Relaxed crystal structures

AgBiCr2O8 (I-4), relaxed in r2SCAN+rVV10:
{"group": "I-4", "cell": {"a": 5.045, "c": 11.55}, "sites": [["Cr", "2a", 0, 0, 0], ["Cr", "2c", 0, 0.5, 0.25], ["Ag", "2b", 0, 0, 0.5], ["Bi", "2d", 0, 0.5, 0.75], ["O", "8g", 0.2404, 0.1253, 0.0802], ["O", "8g", 0.8705, 0.7446, 0.3266]]}

LiBiCr2O8 (I-4), relaxed in r2SCAN+rVV10:
{"group": "I-4", "cell": {"a": 4.989, "c": 11.396}, "sites": [["Cr", "2a", 0, 0, 0], ["Cr", "2c", 0, 0.5, 0.25], ["Li", "2b", 0, 0, 0.5], ["Bi", "2d", 0, 0.5, 0.75], ["O", "8g", 0.2418, 0.1324, 0.0794], ["O", "8g", 0.8748, 0.7479, 0.3285]]}

LiBiCr2O8 (R3), relaxed in r2SCAN+rVV10:
{"group": "R3", "cell": {"a": 5.272, "c": 22.616}, "sites": [["Bi", "3a", 0, 0, 0.331], ["Li", "3a", 0, 0, 0.7617], ["Cr", "3a", 0, 0, 0.0877], ["Cr", "3a", 0, 0, 0.9145], ["O", "3a", 0, 0, 0.157], ["O", "3a", 0, 0, 0.8441], ["O", "9b", 0.3082, 0.2871, 0.0623], ["O", "9b", 0.2892, -0.0118, 0.9398]]}

LiBiCr2O8 (P3), no spin, relaxed in r2SCAN+rVV10:
{"group": "P3", "cell": {"a": 5.303, "c": 10.087}, "sites": [["Bi", "1b", "1/3", "2/3", 0], ["Li", "1c", "2/3", "1/3", 0.2165], ["Cr", "1a", 0, 0, 0.2078], ["Cr", "1a", 0, 0, 0.8165], ["O", "1a", 0, 0, 0.3634], ["O", "1a", 0, 0, 0.6617], ["O", "3d", 0.3102, 0.2811, 0.1523], ["O", "3d", 0.2839, -0.0246, 0.8729]]}

LiBiCr2O8 (C2), relaxed in r2SCAN+rVV10:
{"group": "C2", "cell": {"a": 8.268, "b": 5.598, "c": 6.875, "beta": 87.81}, "sites": [["Bi", "2a", 0, 0, 0], ["Li", "2b", 0, 0.0131, 0.5], ["Cr", "4c", 0.3666, 0.0236, 0.2662], ["O", "4c", 0.2725, 0.0761, 0.0622], ["O", "4c", 0.243, 1.0188, 0.4481], ["O", "4c", 0.4946, 0.2471, 0.2885], ["O", "4c", 0.4652, 0.7599, 0.2479]]}

TlBi(AsO4)2 (I-4), relaxed in r2SCAN+rVV10:
{"group": "I-4", "cell": {"a": 5.002, "c": 11.564}, "sites": [["As", "2a", 0, 0, 0], ["As", "2c", 0, 0.5, 0.25], ["Tl", "2b", 0, 0, 0.5], ["Bi", "2d", 0, 0.5, 0.75], ["O", "8g", 0.2495, 0.1515, 0.0764], ["O", "8g", 0.8555, 0.7472, 0.3292]]}

TlBi(AsO4)2 (I-4m2), relaxed in r2SCAN+rVV10:
{"group": "I-4m2", "cell": {"a": 7.168, "c": 6.337}, "sites": [["Tl", "2a", 0, 0, 0], ["Bi", "2c", 0, 0.5, 0.25], ["As", "2b", 0, 0, 0.5], ["As", "2d", 0, 0.5, 0.75], ["O", "8i", 0.1768, 0, 0.6774], ["O", "8i", 0.3188, 0, 0.078]]}

TlBiSb2O8 (C2), relaxed in r2SCAN+rVV10:
{"group": "C2", "cell": {"a": 11.747, "b": 4.874, "c": 5.643, "beta": 99.6}, "sites": [["Bi", "2a", 0, 0.23, 0], ["Tl", "2b", 0, 0.7056, 0.5], ["Sb", "4c", 0.2506, 0.2135, 0.7518], ["O", "4c", 0.1809, -0.0651, 0.4971], ["O", "4c", 0.1901, 0.987, 0.9964], ["O", "4c", 0.0987, 0.3752, 0.7077], ["O", "4c", 0.0952, 0.5557, 0.2056]]}

TlBi(AsO4)2 (C2), relaxed in r2SCAN+rVV10:
{"group": "C2", "cell": {"a": 7.569, "b": 5.379, "c": 7.961, "beta": 87.19}, "sites": [["Bi", "2a", 0, 0, 0], ["Tl", "2b", 0, 0.0086, 0.5], ["As", "4c", 0.3827, 0.0573, 0.2556], ["O", "4c", 0.2956, 0.1362, 0.0706], ["O", "4c", 0.2689, 0.133, 0.4359], ["O", "4c", 0.5496, 0.273, 0.2613], ["O", "4c", 0.4505, 0.7596, 0.2523]]}

TlBi(AsO4)2 (Pm), relaxed in r2SCAN+rVV10:
{"group": "Pm", "cell": {"a": 4.769, "b": 7.014, "c": 4.885, "beta": 95.42}, "sites": [["Bi", "1a", 0.27, 0, 0.17], ["Tl", "1b", 0.9542, 0.5, 0.9602], ["As", "1a", 0.788, 0, 0.6708], ["As", "1b", 0.4458, 0.5, 0.4385], ["O", "1a", 0.4367, 0, 0.6624], ["O", "1a", 0.8524, 0, 0.3383], ["O", "2c", 0.9433, 0.1851, 0.8535], ["O", "1b", 0.7905, 0.5, 0.3902], ["O", "1b", 0.4355, 0.5, 0.7836], ["O", "2c", 0.2699, 0.3184, 0.2719]]}
